Relaxed point defects in TiAlSbO6 (P42nm)

Each is one defect in a periodic cell, named by the atoms that it adds and removes. Nearby atoms may have rearranged, and its site needn't be the most stable one. Unless it was free, the lattice is the bulk crystal's, which may come from another functional.

One interstitial F atom (Al10FO60Sb10Ti10, charge -1), loosely relaxed in r2SCAN:
91
Lattice="0 4.5537 8.9232 9.1074 -4.5537 0 4.5537 9.1074 0" pbc="T T T"
O 7.714 -1.39 0.008
O 10.527 1.385 0.015
O 7.698 3.158 0.019
O 10.491 5.944 0.007
Ti 9.171 -0.072 0.089
Ti 4.37 0.02 0.133
Ti 0.106 0.051 0.097
Ti 4.567 4.529 0.085
Ti 9.083 4.558 0.078
F 2.399 0.162 0.641
Sb 6.818 -2.269 1.528
Sb 2.294 2.234 1.52
Sb 6.814 2.227 1.528
Sb 11.415 2.298 1.521
Sb 6.826 6.81 1.522
O 5.404 -0.868 1.58
O 10.021 -0.834 1.631
O 8.256 0.86 1.556
O 5.423 3.67 1.591
O 9.984 3.68 1.562
O 3.695 5.421 1.581
O 8.221 5.38 1.607
O 12.786 5.419 1.587
O 5.259 8.068 1.62
O 4.007 1.166 1.711
O 7.75 -1.354 3.031
Al 4.616 0.031 3.048
Al 9.119 0.021 3.037
O 1.39 1.314 3.011
O 10.478 1.384 3.033
O 7.753 3.173 3.026
Al 9.111 4.533 3.022
Al 4.555 4.555 3.043
O 5.932 5.896 3.049
O 10.478 5.91 3.039
O 7.72 7.794 2.999
Al 4.53 9.085 3.031
O 6.031 1.315 3.105
O 3.155 3.222 3.059
O 3.153 7.761 3.069
O 8.219 5.453 4.442
O 3.693 0.879 4.48
O 8.263 0.892 4.493
Ti 2.308 2.295 4.516
Ti 6.875 2.301 4.54
Ti 11.361 2.272 4.528
O 0.889 3.668 4.488
O 5.439 3.666 4.477
O 9.969 3.681 4.482
O 3.67 5.434 4.49
O 12.792 5.441 4.469
Ti 11.411 6.825 4.522
Ti 6.825 6.855 4.518
O 5.431 8.223 4.474
O 10.003 8.209 4.464
Sb 9.116 -0.006 6.023
O 5.969 1.405 6.036
O 10.5 1.425 6.043
O 3.158 3.126 6.03
Sb 4.567 4.552 6.022
Sb 9.085 4.614 5.99
O 5.964 5.966 6.024
O 10.517 5.997 6.016
O 3.151 7.713 6.021
O 7.717 7.675 6.02
O 12.28 7.688 6.038
Sb 4.556 9.112 6.007
Sb 9.137 9.082 5.995
O 5.955 10.511 6.029
O 7.707 3.169 6.058
O 10.058 3.743 7.433
O 8.179 0.884 7.506
Al 6.811 2.29 7.495
O 0.978 3.661 7.527
O 5.454 3.666 7.522
O 3.592 5.474 7.487
O 8.201 5.483 7.515
Al 6.835 6.8 7.497
Al 11.398 6.84 7.498
Al 2.234 6.896 7.46
O 5.472 8.186 7.498
O 10.031 8.182 7.509
O 8.176 9.942 7.457
O 3.638 10.012 7.507
Al 6.861 11.319 7.467
O 3.365 2.857 8.886
O 5.935 5.926 8.914
O 1.083 6.323 8.877
O 3.16 7.695 8.917
O 12.282 7.737 8.918
O 5.944 10.473 8.916

One interstitial F atom (Al10FO60Sb10Ti10, charge +1), loosely relaxed in r2SCAN:
91
Lattice="0 4.5537 8.9232 9.1074 -4.5537 0 4.5537 9.1074 0" pbc="T T T"
O 3.226 -1.462 0.035
O 7.722 -1.393 0
Ti 9.103 0.012 0.042
O 5.955 1.402 0.012
O 10.502 1.401 0.009
O 3.129 3.125 0.034
O 12.267 3.137 0.007
O 7.728 3.16 0.014
Ti 9.153 4.512 0.043
O 5.931 5.976 0.034
O 10.509 5.956 0.005
Ti 4.576 0.007 0.075
Ti 4.558 4.545 0.094
O 1.46 0.046 0.959
Sb 6.828 -2.266 1.538
Sb 6.846 2.277 1.543
Sb 11.38 2.255 1.546
O 9.981 -0.9 1.561
O 5.43 -0.848 1.579
O 3.729 0.935 1.576
O 8.252 0.866 1.561
Sb 2.287 2.28 1.607
O 5.434 3.693 1.58
O 10.008 3.674 1.572
O 3.681 5.419 1.587
O 8.287 5.36 1.586
O 12.787 5.424 1.579
Sb 6.933 6.722 1.556
O 5.399 8.131 1.766
O 7.749 -1.354 3.031
Al 4.563 0.026 3.03
Al 9.104 -0.006 3.016
O 5.923 1.378 3.044
O 10.467 1.357 3.043
O 7.758 3.192 3.042
Al 9.142 4.543 3.03
Al 4.566 4.564 3.044
O 5.925 5.916 3.047
O 10.478 5.928 3.04
O 3.192 7.754 3.033
O 7.754 7.755 3.025
O 1.335 1.396 3.095
O 3.203 3.209 3.069
Al 4.477 9.174 3.109
O 3.661 0.897 4.468
O 8.22 0.89 4.46
Ti 6.832 2.306 4.535
Ti 11.373 2.286 4.517
O 0.897 3.69 4.461
O 5.436 3.691 4.491
O 9.998 3.689 4.467
O 3.667 5.453 4.472
O 8.216 5.46 4.451
O 12.76 5.468 4.515
Ti 6.827 6.872 4.543
Ti 11.372 6.876 4.538
O 5.442 8.264 4.49
O 9.99 8.255 4.472
Ti 2.3 2.314 4.566
Sb 9.118 0.019 5.969
O 5.946 1.433 6.035
O 10.512 1.45 6.02
O 7.706 3.167 6.037
Sb 4.543 4.595 6.01
Sb 9.093 4.594 5.974
O 5.949 5.992 6.043
O 10.493 6.003 6.018
O 3.19 7.729 5.998
O 7.705 7.716 6.042
O 12.268 7.71 6.037
Sb 4.576 9.145 6.022
Sb 9.103 9.135 5.998
O 3.155 3.169 6.065
O 5.967 10.546 6.067
O 10.065 3.743 7.445
Al 2.329 6.949 7.403
O 8.152 0.925 7.459
Al 6.81 2.31 7.479
O 0.913 3.686 7.488
O 5.466 3.677 7.503
O 3.593 5.489 7.527
O 8.183 5.484 7.5
Al 6.832 6.844 7.498
Al 11.38 6.81 7.47
O 5.467 8.206 7.527
O 10.041 8.198 7.488
O 3.628 10.013 7.522
O 8.195 10.016 7.515
Al 6.837 11.407 7.513
F 1.191 6.283 8.676
Ti 13.508 9.108 8.912

One interstitial F atom (Al20FO120Sb20Ti20, atomic moments summing to 0.9 μB), relaxed in r2SCAN:
181
Lattice="4.5537 9.1074 -8.9232 4.5537 9.1074 8.9232 9.1074 -4.5537 -8.9232" pbc="T T T"
O 12.782 5.418 -16.259
O 12.274 3.202 -14.797
Al 13.581 4.605 -14.731
O 14.54 8.223 -13.36
Ti 11.384 2.28 -13.292
O 12.754 5.449 -13.321
Ti 11.353 6.857 -13.296
O 10.504 1.422 -11.811
O 12.265 3.14 -11.789
Sb 9.103 4.555 -11.842
O 10.498 5.968 -11.792
O 7.703 7.703 -11.793
O 12.245 7.706 -11.794
Sb 13.653 9.106 -11.835
O 10.053 -0.841 -10.385
Al 15.916 11.367 -10.365
Al 11.397 2.261 -10.35
O 10.04 3.626 -10.347
O 8.192 5.445 -10.33
O 12.737 5.468 -10.322
Al 6.84 6.835 -10.343
Al 11.376 6.832 -10.348
O 10.018 8.209 -10.341
O 14.57 8.192 -10.334
O 12.741 10.026 -10.338
Ti 9.108 0.009 -8.867
O 10.508 1.388 -8.905
O 7.726 3.146 -8.905
O 12.276 3.145 -8.904
Ti 9.153 4.502 -8.869
O 10.497 5.947 -8.904
O 5.944 5.973 -8.894
O 7.791 7.627 -8.891
O 12.253 7.714 -8.904
Ti 9.129 9.102 -8.851
O 10.507 10.5 -8.911
O 15.049 10.496 -8.906
O 16.794 12.24 -8.904
Ti 13.649 9.1 -8.849
O 5.99 9.073 -7.951
Sb 6.839 2.27 -7.373
Sb 11.396 2.259 -7.372
Sb 6.929 6.712 -7.365
Sb 11.379 6.826 -7.373
Sb 11.385 11.384 -7.375
Sb 15.907 11.358 -7.357
O 9.98 -0.903 -7.349
O 8.245 0.857 -7.343
O 5.437 3.69 -7.344
O 10.002 3.661 -7.337
O 8.285 5.348 -7.322
O 12.785 5.422 -7.339
O 9.979 8.247 -7.331
O 14.527 8.237 -7.344
O 8.271 10.03 -7.348
O 12.786 9.979 -7.341
O 14.53 12.786 -7.341
O 5.348 8.069 -7.134
O 7.745 -1.366 -5.872
Al 9.106 -0.007 -5.887
O 10.474 1.344 -5.874
O 5.911 1.364 -5.877
O 7.759 3.174 -5.87
O 12.306 3.182 -5.873
Al 9.134 4.519 -5.874
Al 13.656 4.549 -5.898
Al 4.559 4.552 -5.89
O 5.941 5.89 -5.866
O 10.47 5.909 -5.873
O 7.746 7.749 -5.898
O 12.295 7.745 -5.878
Al 9.115 9.116 -5.886
Al 13.65 9.104 -5.896
O 10.467 10.475 -5.872
O 15.011 10.46 -5.858
O 12.298 12.307 -5.878
Al 13.663 13.664 -5.891
O 15.019 15.029 -5.874
O 5.898 10.49 -5.845
O 7.758 12.32 -5.836
O 5.443 3.674 -4.451
O 12.776 5.435 -4.457
O 3.685 5.451 -4.452
O 14.534 8.234 -4.456
O 12.764 9.994 -4.46
O 5.424 -0.867 -4.437
O 3.658 0.888 -4.45
O 8.218 0.874 -4.443
Ti 6.829 2.274 -4.384
Ti 11.391 2.27 -4.382
O 9.995 3.665 -4.435
O 8.228 5.439 -4.446
Ti 6.837 6.846 -4.376
Ti 11.379 6.835 -4.384
O 5.425 8.239 -4.424
O 9.987 8.231 -4.446
O 8.216 9.989 -4.447
Ti 11.379 11.397 -4.385
O 9.997 12.792 -4.435
O 14.547 12.788 -4.444
O 12.776 14.545 -4.448
Ti 6.829 11.394 -4.346
Sb 4.53 0.022 -2.908
O 5.944 1.414 -2.872
O 10.51 1.397 -2.881
O 7.699 3.149 -2.876
O 12.257 3.147 -2.882
O 3.176 3.169 -2.925
Sb 4.574 4.569 -2.925
Sb 9.104 4.555 -2.913
O 5.97 5.97 -2.874
O 10.503 5.969 -2.88
O 7.706 7.708 -2.876
O 12.252 7.709 -2.881
Sb 4.553 9.108 -2.886
Sb 9.108 9.118 -2.914
Sb 13.645 9.129 -2.934
O 5.957 10.517 -2.859
O 10.507 10.524 -2.877
O 7.707 12.262 -2.86
O 12.261 12.25 -2.876
Sb 9.114 13.672 -2.905
O 10.518 15.077 -2.869
Al 2.323 2.379 -1.517
O 12.715 5.472 -1.456
O 3.59 0.923 -1.393
Al 6.831 2.278 -1.43
O 5.464 3.637 -1.415
O 10.022 3.636 -1.415
O 3.637 5.451 -1.415
O 8.192 5.473 -1.41
Al 6.838 6.836 -1.421
Al 11.36 6.854 -1.435
O 5.476 8.19 -1.398
O 10.02 8.202 -1.414
O 8.19 10.027 -1.411
O 12.735 10.028 -1.416
Al 6.828 11.388 -1.42
Al 11.382 11.387 -1.426
O 10.031 12.757 -1.403
O 8.193 14.586 -1.406
F 1.235 1.686 -0.221
O 3.137 3.132 0.025
O 7.708 3.162 0.017
Ti 13.496 4.53 0.002
O 5.95 5.944 0.02
O 10.509 5.947 0.015
O 7.714 7.713 0.02
O 12.278 7.705 0.008
O 5.946 10.505 0.017
O 10.5 10.508 0.019
O 7.713 12.273 0.016
Ti 4.575 4.556 0.079
Ti 9.102 4.553 0.076
Ti 4.551 9.103 0.089
Ti 9.102 9.12 0.08
Ti 9.1 13.656 0.082
Sb 11.378 6.84 1.547
Sb 6.826 11.388 1.54
Sb 2.311 2.305 1.61
O 5.419 3.676 1.586
O 3.688 5.41 1.586
O 8.24 5.427 1.581
Sb 6.837 6.833 1.551
O 5.428 8.234 1.585
O 9.979 8.245 1.583
O 8.231 9.983 1.584
O 8.236 14.541 1.591
Al 4.568 4.563 3.044
O 5.92 5.915 3.046
O 7.752 7.747 3.048
Al 9.103 9.115 3.034
O 5.907 10.473 3.037
O 7.747 12.307 3.034
O 3.681 5.442 4.487
Ti 6.84 6.829 4.54
O 5.447 8.229 4.459
Ti 6.812 11.392 4.506
Sb 4.567 9.108 5.977
O 5.956 10.543 6.023
O 5.46 8.217 7.488
